Relaxed structures: Fm-3m CaO(100) on R-3m BaGeF6(01-12)

6 cells of CaO(100) on 2 of BaGeF6(01-12), with [001] along [01-1-1]; the film is strained by +1.1% and +0.4% in the plane and −0.1% along its normal. The learned potential PET-MAD placed the film on the substrate, for up to three pairs of terminations. DFT then relaxed up to 6 Å on each side of the interface, with the rest of the substrate held and the rest of the film rigid, and the same atoms of each slab alone.

The interface (12 Ba, 48 Ca, 72 F, 12 Ge and 48 O atoms), relaxed in r2SCAN+rVV10:
192
Lattice="4.8121 0 0 0 14.5416 0 0 0 51.2" pbc="T T F"
F 2.987 7.266 6.863
F 2.987 14.536 6.863
F 0.084 1.364 7.908
F 0.079 5.893 7.91
F 0.084 8.635 7.908
F 0.079 13.164 7.91
Ge 3.819 7.266 8.388
Ge 3.819 14.537 8.388
Ba 1.457 3.631 8.627
Ba 1.457 10.902 8.627
F 2.65 1.253 9.094
F 2.65 6.013 9.102
F 2.65 8.524 9.094
F 2.65 13.284 9.102
F 3.799 3.633 9.937
F 3.799 10.904 9.937
F 4.565 7.268 10.059
F 4.565 14.539 10.059
F 0.846 2.394 11.025
F 0.845 4.873 11.021
F 0.846 9.665 11.025
F 0.845 12.144 11.021
Ba 2.1 0 11.527
Ba 2.1 7.271 11.527
Ge 4.5 3.634 11.623
Ge 4.5 10.905 11.623
F 3.338 2.392 12.177
F 3.338 4.878 12.174
F 3.338 9.662 12.177
F 3.338 12.149 12.174
F 4.441 0 13.041
F 4.441 7.271 13.041
F 0.419 3.635 13.261
F 0.419 10.906 13.261
F 1.523 1.254 14.103
F 1.523 6.017 14.103
F 1.523 8.525 14.103
F 1.523 13.288 14.103
Ge 0.364 0 14.69
Ba 2.77 3.635 14.69
Ge 0.364 7.271 14.69
Ba 2.77 10.906 14.69
F 4.017 1.254 15.278
F 4.017 6.017 15.278
F 4.017 8.525 15.278
F 4.017 13.288 15.278
F 0.309 3.635 16.12
F 0.309 10.906 16.12
F 1.099 0 16.339
F 1.099 7.271 16.339
F 2.204 2.381 17.182
F 2.204 4.889 17.182
F 2.204 9.652 17.182
F 2.204 12.16 17.182
Ba 3.451 0 17.769
Ge 1.045 3.635 17.769
Ba 3.451 7.271 17.769
Ge 1.045 10.906 17.769
F 4.698 2.381 18.356
F 4.698 4.889 18.356
F 4.698 9.652 18.356
F 4.698 12.16 18.356
F 0.99 0 19.198
F 0.99 7.271 19.198
F 1.78 3.635 19.418
F 1.78 10.906 19.418
F 2.896 1.218 20.28
F 2.859 6.005 20.266
F 2.882 8.495 20.288
F 2.862 13.275 20.279
Ba 4.153 3.676 20.829
Ba 4.142 10.844 20.834
Ge 1.709 14.531 20.839
Ge 1.72 7.254 20.87
F 0.581 1.264 21.403
F 0.533 13.292 21.397
F 0.556 6.031 21.465
F 0.59 8.491 21.491
F 1.647 3.812 22.382
F 1.6 10.768 22.378
F 2.494 7.216 22.534
F 2.35 14.506 22.532
F 3.527 2.293 22.939
F 3.549 12.179 22.995
F 3.592 9.679 23.444
F 3.668 4.766 23.524
Ba 4.604 14.513 23.821
Ge 2.49 3.432 23.92
Ge 2.468 11.03 23.925
Ba 0.377 7.211 24.179
F 1.356 2.086 24.271
F 1.393 12.411 24.341
F 1.458 9.816 24.816
F 1.51 4.632 24.852
F 3.499 2.912 25.282
F 3.509 11.417 25.299
O 1.107 7.179 26.838
Ca 1.217 4.671 27.303
Ca 1.22 9.667 27.3
O 3.691 14.44 27.336
O 1.236 2.301 27.543
Ca 3.651 2.326 27.454
O 3.626 4.824 27.516
Ca 3.575 7.166 27.457
O 3.626 9.505 27.513
O 1.237 12.032 27.55
Ca 3.654 12.009 27.458
Ca 1.273 14.431 27.493
Ca 1.238 2.337 29.809
O 3.643 2.307 29.815
Ca 3.633 4.737 29.78
O 1.227 4.798 29.767
Ca 1.212 7.165 29.831
O 3.619 7.164 29.77
O 1.228 9.531 29.768
Ca 3.634 9.592 29.779
Ca 1.239 11.99 29.812
O 3.644 12.022 29.817
O 1.251 14.435 29.794
Ca 3.657 14.436 29.802
O 1.232 2.317 32.177
Ca 3.638 2.317 32.177
Ca 1.232 4.741 32.177
O 3.638 4.741 32.177
O 1.232 7.164 32.177
Ca 3.638 7.164 32.177
Ca 1.232 9.588 32.177
O 3.638 9.588 32.177
O 1.232 12.012 32.177
Ca 3.638 12.012 32.177
Ca 1.232 14.435 32.177
O 3.638 14.435 32.177
Ca 1.232 2.317 34.571
O 3.638 2.317 34.571
O 1.232 4.741 34.571
Ca 3.638 4.741 34.571
Ca 1.232 7.164 34.571
O 3.638 7.164 34.571
O 1.232 9.588 34.571
Ca 3.638 9.588 34.571
Ca 1.232 12.012 34.571
O 3.638 12.012 34.571
O 1.232 14.435 34.571
Ca 3.638 14.435 34.571
O 1.232 2.317 36.964
Ca 3.638 2.317 36.964
Ca 1.232 4.741 36.964
O 3.638 4.741 36.964
O 1.232 7.164 36.964
Ca 3.638 7.164 36.964
Ca 1.232 9.588 36.964
O 3.638 9.588 36.964
O 1.232 12.012 36.964
Ca 3.638 12.012 36.964
Ca 1.232 14.435 36.964
O 3.638 14.435 36.964
Ca 1.232 2.317 39.358
O 3.638 2.317 39.358
O 1.232 4.741 39.358
Ca 3.638 4.741 39.358
Ca 1.232 7.164 39.358
O 3.638 7.164 39.358
O 1.232 9.588 39.358
Ca 3.638 9.588 39.358
Ca 1.232 12.012 39.358
O 3.638 12.012 39.358
O 1.232 14.435 39.358
Ca 3.638 14.435 39.358
O 1.231 2.316 41.733
Ca 3.64 2.317 41.741
Ca 1.234 4.741 41.741
O 3.637 4.74 41.733
O 1.231 7.164 41.733
Ca 3.64 7.165 41.741
Ca 1.234 9.588 41.741
O 3.637 9.587 41.733
O 1.231 12.011 41.733
Ca 3.64 12.012 41.741
Ca 1.234 14.435 41.741
O 3.637 14.434 41.733
Ca 1.233 2.315 44.096
O 3.638 2.314 44.068
O 1.232 4.737 44.068
Ca 3.639 4.739 44.096
Ca 1.233 7.162 44.096
O 3.638 7.161 44.068
O 1.232 9.585 44.068
Ca 3.639 9.586 44.096
Ca 1.233 12.01 44.096
O 3.638 12.008 44.068
O 1.232 14.432 44.068
Ca 3.639 14.433 44.096

The strained slab of Fm-3m CaO(100) alone (48 Ca and 48 O atoms), relaxed in r2SCAN+rVV10:
96
Lattice="4.8121 0 0 0 14.5416 0 0 0 30.24" pbc="T T F"
O 1.389 2.17 6.821
Ca 3.795 2.17 6.801
Ca 1.389 4.594 6.801
O 3.795 4.593 6.821
O 1.389 7.017 6.821
Ca 3.795 7.018 6.801
Ca 1.389 9.441 6.801
O 3.795 9.441 6.821
O 1.389 11.864 6.821
Ca 3.795 11.865 6.801
Ca 1.389 14.288 6.801
O 3.795 14.288 6.821
O 3.795 2.17 9.141
O 1.389 4.594 9.141
O 3.795 7.018 9.141
O 1.389 9.441 9.141
O 3.795 11.865 9.141
O 1.389 14.288 9.141
Ca 1.389 2.17 9.151
Ca 3.795 4.594 9.151
Ca 1.389 7.018 9.151
Ca 3.795 9.441 9.151
Ca 1.389 11.865 9.151
Ca 3.795 14.289 9.151
O 1.389 2.171 11.53
Ca 3.795 2.171 11.53
Ca 1.389 4.595 11.53
O 3.795 4.595 11.53
O 1.389 7.018 11.53
Ca 3.795 7.018 11.53
Ca 1.389 9.442 11.53
O 3.795 9.442 11.53
O 1.389 11.866 11.53
Ca 3.795 11.866 11.53
Ca 1.389 14.289 11.53
O 3.795 14.289 11.53
Ca 1.389 2.171 13.924
O 3.795 2.171 13.924
O 1.389 4.595 13.924
Ca 3.795 4.595 13.924
Ca 1.389 7.018 13.924
O 3.795 7.018 13.924
O 1.389 9.442 13.924
Ca 3.795 9.442 13.924
Ca 1.389 11.866 13.924
O 3.795 11.866 13.924
O 1.389 14.289 13.924
Ca 3.795 14.289 13.924
O 1.389 2.171 16.317
Ca 3.795 2.171 16.317
Ca 1.389 4.595 16.317
O 3.795 4.595 16.317
O 1.389 7.018 16.317
Ca 3.795 7.018 16.317
Ca 1.389 9.442 16.317
O 3.795 9.442 16.317
O 1.389 11.866 16.317
Ca 3.795 11.866 16.317
Ca 1.389 14.289 16.317
O 3.795 14.289 16.317
Ca 1.389 2.171 18.711
O 3.795 2.171 18.711
O 1.389 4.595 18.711
Ca 3.795 4.595 18.711
Ca 1.389 7.018 18.711
O 3.795 7.018 18.711
O 1.389 9.442 18.711
Ca 3.795 9.442 18.711
Ca 1.389 11.866 18.711
O 3.795 11.866 18.711
O 1.389 14.289 18.711
Ca 3.795 14.289 18.711
O 1.388 2.17 21.086
Ca 3.796 2.171 21.094
Ca 1.39 4.595 21.094
O 3.794 4.594 21.086
O 1.388 7.017 21.086
Ca 3.796 7.018 21.094
Ca 1.39 9.442 21.094
O 3.794 9.441 21.086
O 1.388 11.865 21.086
Ca 3.796 11.866 21.094
Ca 1.39 14.289 21.094
O 3.794 14.288 21.086
Ca 1.39 2.169 23.449
O 3.794 2.168 23.421
O 1.388 4.591 23.421
Ca 3.796 4.593 23.449
Ca 1.39 7.016 23.449
O 3.794 7.015 23.421
O 1.388 9.438 23.421
Ca 3.796 9.44 23.449
Ca 1.39 11.863 23.449
O 3.794 11.862 23.421
O 1.388 14.286 23.421
Ca 3.796 14.287 23.449
